Relaxed structures: ZnSnPAs

In ZnSnPAs, one As atom in 8 was replaced by Ge, Se or Te. All runs used one cell of 32 atoms, in which the atoms and the lattice relaxed.

ZnSnPAs (I212121), relaxed in r2SCAN+D3(BJ):
{"group": "I2_12_12_1", "cell": {"a": 5.715, "b": 5.74, "c": 11.476}, "sites": [["As", "4a", 0.2206, 0, 0.25], ["P", "4b", 0.25, 0.4829, 0.5], ["Sn", "4c", 0, 0.25, 0.8763], ["Zn", "4c", 0, 0.25, 0.3837]]}

Ge substituting for As in ZnSnPAs (I212121), 1 in 8, relaxed in r2SCAN:
32
Lattice="-5.7246 -5.7349 -0.0078 -5.7246 5.7349 0.0078 5.7246 -0.0156 -11.6458" pbc="T T T"
P -1.441 -0.121 -11.641
Zn 0.032 -1.452 -10.335
Zn -0.014 4.299 -10.286
Sn -2.867 1.414 -10.192
Sn 2.901 1.467 -10.206
Ge -1.162 -2.879 -8.738
As -4.468 -0.019 -8.722
As 1.256 -0.004 -8.747
As -1.268 2.856 -8.73
Sn -2.824 -1.49 -7.263
Sn -2.867 4.297 -7.269
Zn -0.014 1.413 -7.175
Zn -5.692 1.428 -7.134
P -4.322 -2.965 -5.826
P -7.166 0.098 -5.828
P -1.455 0.101 -5.811
P -4.271 2.768 -5.797
Zn -2.885 -4.305 -4.488
Sn -5.745 -1.442 -4.38
Sn -0.003 -1.429 -4.394
Zn -2.851 1.432 -4.432
As -1.605 -2.877 -2.946
As -9.855 -0.004 -2.911
As -4.147 -0.004 -2.911
As -1.605 2.869 -2.877
Sn -5.727 -4.314 -1.437
Zn -2.851 -1.44 -1.391
Sn -5.745 1.435 -1.443
Zn -8.609 -1.438 -1.343
P -4.271 -2.776 -0.026
P -1.455 -0.108 -0.012
P -4.322 2.958 0.003

Ge substituting for As in ZnSnPAs (I212121), 1 in 8, relaxed in PBEsol:
32
Lattice="-5.6933 -5.7109 -0.0065 -5.6933 5.7109 0.0065 5.6933 -0.013 -11.6057" pbc="T T T"
P -1.437 -0.125 -11.602
P 1.394 2.941 -11.598
Zn 0.032 -1.437 -10.314
Zn -0.014 4.286 -10.26
Sn -2.853 1.411 -10.151
Sn 2.89 1.468 -10.16
Ge -1.118 -2.865 -8.708
As -4.464 -0.018 -8.688
As 1.229 -0.001 -8.72
As -1.239 2.846 -8.701
Sn -2.853 4.28 -7.251
Sn -2.803 -1.488 -7.249
Zn -5.662 1.418 -7.095
Zn -0.014 1.406 -7.143
P -4.299 -2.961 -5.81
P -7.13 0.106 -5.807
P -1.45 0.11 -5.794
P -4.245 2.747 -5.776
Zn -2.872 -4.286 -4.481
Sn -5.716 -1.438 -4.362
Sn -0.003 -1.421 -4.378
Zn -2.835 1.427 -4.422
As -1.617 -2.863 -2.939
As -9.781 -0.003 -2.901
As -4.107 -0.003 -2.901
As -1.617 2.857 -2.864
Sn -5.696 -4.297 -1.431
Zn -2.835 -1.434 -1.38
Sn -5.716 1.431 -1.441
Zn -8.566 -1.432 -1.328
P -4.245 -2.754 -0.027
P -1.45 -0.116 -0.009

Ge substituting for As in ZnSnPAs (I212121), 1 in 8, relaxed in r2SCAN+D3(BJ):
32
Lattice="-5.6938 -5.7046 -0.0077 -5.6938 5.7046 0.0077 5.6938 -0.0153 -11.5873" pbc="T T T"
P -1.434 -0.122 -11.582
Zn 0.032 -1.443 -10.284
Sn 2.887 1.461 -10.151
Zn -0.013 4.277 -10.235
Sn -2.852 1.407 -10.139
Ge -1.149 -2.864 -8.694
As -4.448 -0.02 -8.676
As 1.246 -0.003 -8.705
As -1.258 2.841 -8.687
Sn -2.807 -1.484 -7.23
Sn -2.852 4.275 -7.234
Zn -5.662 1.42 -7.097
Zn -0.013 1.405 -7.138
P -4.299 -2.952 -5.798
P -7.128 0.099 -5.799
P -1.448 0.102 -5.783
P -4.247 2.751 -5.768
Zn -2.87 -4.282 -4.466
Sn -5.714 -1.435 -4.358
Sn -0.003 -1.421 -4.372
Zn -2.836 1.425 -4.41
As -1.6 -2.861 -2.932
As -9.799 -0.004 -2.897
As -4.122 -0.004 -2.897
As -1.6 2.854 -2.861
Sn -5.697 -4.291 -1.429
Zn -2.836 -1.433 -1.384
Sn -5.714 1.427 -1.436
Zn -8.564 -1.43 -1.335
P -4.247 -2.759 -0.026
P -1.448 -0.11 -0.011
P -4.299 2.944 0.004

Se substituting for As in ZnSnPAs (I212121), 1 in 8, relaxed in r2SCAN:
32
Lattice="-5.7601 -5.7853 -0.0141 -5.7601 5.7853 0.0141 5.7601 -0.0283 -11.5999" pbc="T T T"
P -1.448 -0.135 -11.59
Zn 0.066 -1.436 -10.297
Sn 2.856 1.334 -10.234
Sn -2.874 1.431 -10.167
Zn 0.004 4.289 -10.244
Se -1.297 -2.914 -8.707
As -4.501 -0.006 -8.726
As 1.259 -0.036 -8.674
As -1.277 2.871 -8.693
Sn -2.904 -1.376 -7.166
Sn -2.874 4.312 -7.219
Zn -5.694 1.393 -7.103
Zn 0.004 1.454 -7.141
P -4.325 -2.995 -5.798
P -7.208 0.093 -5.809
P -1.414 0.138 -5.756
P -4.319 2.789 -5.777
Zn -2.884 -4.352 -4.468
Sn -5.771 -1.453 -4.368
Sn 0.001 -1.451 -4.355
Zn -2.888 1.45 -4.416
As -1.617 -2.911 -2.924
As -9.909 -0.007 -2.9
As -4.169 -0.007 -2.9
As -1.617 2.897 -2.876
Sn -5.76 -4.348 -1.459
Zn -2.888 -1.464 -1.384
Sn -5.771 1.438 -1.432
Zn -8.645 -1.448 -1.346
P -4.319 -2.803 -0.023
P -1.414 -0.152 -0.044
P -4.325 2.981 -0.002

Se substituting for As in ZnSnPAs (I212121), 1 in 8, relaxed in PBEsol:
32
Lattice="-5.7343 -5.7607 -0.0096 -5.7343 5.7607 0.0096 5.7343 -0.0194 -11.5439" pbc="T T T"
P -1.439 -0.139 -11.536
Zn 0.058 -1.428 -10.244
Sn 2.833 1.337 -10.183
Zn 0.003 4.279 -10.204
Sn -2.859 1.432 -10.12
Se -1.285 -2.895 -8.663
As -4.499 0.001 -8.689
As -1.251 2.866 -8.653
As 1.235 -0.03 -8.627
Sn -2.859 4.3 -7.186
Sn -2.901 -1.366 -7.133
Zn -5.676 1.399 -7.071
Zn 0.003 1.453 -7.102
P -4.303 -2.994 -5.766
P -7.173 0.11 -5.78
P -4.299 2.77 -5.754
P -1.404 0.142 -5.735
Zn -2.868 -4.33 -4.445
Zn -2.876 1.441 -4.414
Sn -5.741 -1.44 -4.345
Sn 0.001 -1.447 -4.329
As -1.628 -2.894 -2.897
As -9.845 -0.005 -2.886
As -4.125 -0.005 -2.886
As -1.628 2.884 -2.875
Sn -5.733 -4.324 -1.453
Zn -2.876 -1.451 -1.358
Sn -5.741 1.43 -1.427
Zn -8.602 -1.441 -1.337
P -4.299 -2.779 -0.018
P -1.404 -0.152 -0.037
P -4.303 2.984 -0.006

Se substituting for As in ZnSnPAs (I212121), 1 in 8, relaxed in r2SCAN+D3(BJ):
32
Lattice="-5.7278 -5.7548 -0.016 -5.7278 5.7548 0.016 5.7278 -0.0321 -11.5383" pbc="T T T"
P -1.441 -0.141 -11.527
Zn 0.064 -1.435 -10.242
Sn 2.843 1.319 -10.178
Zn 0.006 4.261 -10.19
Sn -2.858 1.419 -10.112
Se -1.285 -2.901 -8.662
As -4.482 -0.009 -8.68
As 1.246 -0.039 -8.627
As -1.267 2.853 -8.646
Sn -2.858 4.288 -7.18
Sn -2.885 -1.367 -7.13
Zn -5.664 1.387 -7.066
Zn 0.006 1.446 -7.102
P -4.3 -2.98 -5.77
P -7.169 0.093 -5.78
P -1.405 0.141 -5.723
P -4.295 2.771 -5.745
Zn -2.869 -4.33 -4.449
Zn -2.872 1.442 -4.392
Sn -5.739 -1.445 -4.346
Sn 0 -1.444 -4.332
As -1.612 -2.898 -2.91
As -9.849 -0.008 -2.885
As -4.143 -0.008 -2.885
As -1.612 2.882 -2.859
Sn -5.727 -4.326 -1.453
Zn -2.872 -1.458 -1.377
Sn -5.739 1.429 -1.423
Zn -8.596 -1.441 -1.336
P -4.295 -2.787 -0.024
P -1.405 -0.157 -0.046
P -4.3 2.964 0.001

Te substituting for As in ZnSnPAs (I212121), 1 in 8, relaxed in r2SCAN:
32
Lattice="-5.7931 -5.8088 0.0001 -5.7931 5.8088 -0.0001 5.7931 0.0003 -11.6453" pbc="T T T"
Zn 0.122 -1.338 -10.424
Sn 2.785 1.335 -10.356
Zn -0.019 4.335 -10.289
Sn -2.886 1.465 -10.209
As -4.524 0.009 -8.764
Te -1.29 -2.904 -8.734
As 1.269 -0.009 -8.704
As -1.283 2.905 -8.734
Sn -2.886 4.344 -7.259
Zn -0.019 1.474 -7.179
Sn -3.008 -1.335 -7.112
Zn -5.671 1.338 -7.044
P -4.387 -3.025 -5.785
P -7.244 0.073 -5.798
P -1.419 0.15 -5.777
P -4.307 2.808 -5.786
Zn -2.903 -4.367 -4.475
Sn 0.015 -1.444 -4.381
Zn -2.88 1.463 -4.416
Sn -5.817 -1.473 -4.34
As -1.624 -2.9 -2.962
As -9.96 0 -2.911
As -4.189 0 -2.911
As -1.624 2.9 -2.86
Sn -5.817 1.474 -1.483
Sn -5.778 -4.365 -1.441
Zn -2.88 -1.463 -1.406
Zn -8.696 -1.442 -1.348
P -4.307 -2.807 -0.037
P -7.244 -0.073 -0.024
P -1.419 -0.15 -0.046
P -4.387 3.025 -0.038

Te substituting for As in ZnSnPAs (I212121), 1 in 8, relaxed in PBEsol:
32
Lattice="-5.7626 -5.7842 -0.0008 -5.7626 5.7842 0.0008 5.7626 -0.0016 -11.5918" pbc="T T T"
Zn 0.118 -1.339 -10.378
Sn 2.768 1.325 -10.305
Sn -2.869 1.456 -10.161
Zn -0.016 4.313 -10.248
Te -1.271 -2.893 -8.694
As -4.522 0.009 -8.727
As 1.24 -0.011 -8.66
As -1.257 2.891 -8.693
Sn -2.869 4.326 -7.226
Sn -2.995 -1.327 -7.083
Zn -0.016 1.469 -7.139
Zn -5.645 1.336 -7.01
P -4.36 -3.022 -5.759
P -7.206 0.084 -5.771
P -1.41 0.157 -5.752
P -4.284 2.787 -5.76
Zn -2.886 -4.349 -4.46
Sn 0.014 -1.44 -4.358
Zn -2.866 1.455 -4.408
Sn -5.784 -1.465 -4.319
As -1.635 -2.887 -2.945
As -9.89 0 -2.898
As -4.145 0 -2.898
As -1.635 2.887 -2.851
Sn -5.784 1.464 -1.477
Sn -5.748 -4.345 -1.438
Zn -2.866 -1.456 -1.388
Zn -8.648 -1.436 -1.337
P -4.284 -2.787 -0.036
P -1.41 -0.158 -0.043
P -7.206 -0.085 -0.025
P -4.36 3.022 -0.037

Te substituting for As in ZnSnPAs (I212121), 1 in 8, relaxed in r2SCAN+D3(BJ):
32
Lattice="-5.7625 -5.7749 0.0017 -5.7625 5.7749 -0.0017 5.7625 0.0034 -11.5802" pbc="T T T"
Zn 0.123 -1.326 -10.367
Sn 2.769 1.333 -10.295
Sn -2.871 1.459 -10.152
Zn -0.021 4.314 -10.234
Te -1.27 -2.885 -8.684
As -4.506 0.011 -8.719
As 1.256 -0.006 -8.651
As -1.272 2.89 -8.686
Sn -2.871 4.321 -7.22
Sn -2.993 -1.328 -7.075
Zn -0.021 1.466 -7.138
Zn -5.639 1.331 -7.003
P -4.367 -3.009 -5.753
P -7.206 0.075 -5.765
P -4.281 2.79 -5.753
P -1.411 0.152 -5.746
Zn -2.89 -4.34 -4.452
Sn 0.016 -1.433 -4.358
Zn -2.864 1.454 -4.392
Sn -5.788 -1.466 -4.313
As -1.619 -2.88 -2.948
As -9.902 0.001 -2.895
As -4.164 0.001 -2.895
As -1.619 2.882 -2.842
Sn -5.788 1.467 -1.477
Sn -5.746 -4.34 -1.43
Zn -2.864 -1.452 -1.398
Zn -8.652 -1.433 -1.336
P -4.281 -2.789 -0.037
P -1.411 -0.15 -0.045
P -7.206 -0.073 -0.025
P -4.367 3.011 -0.037
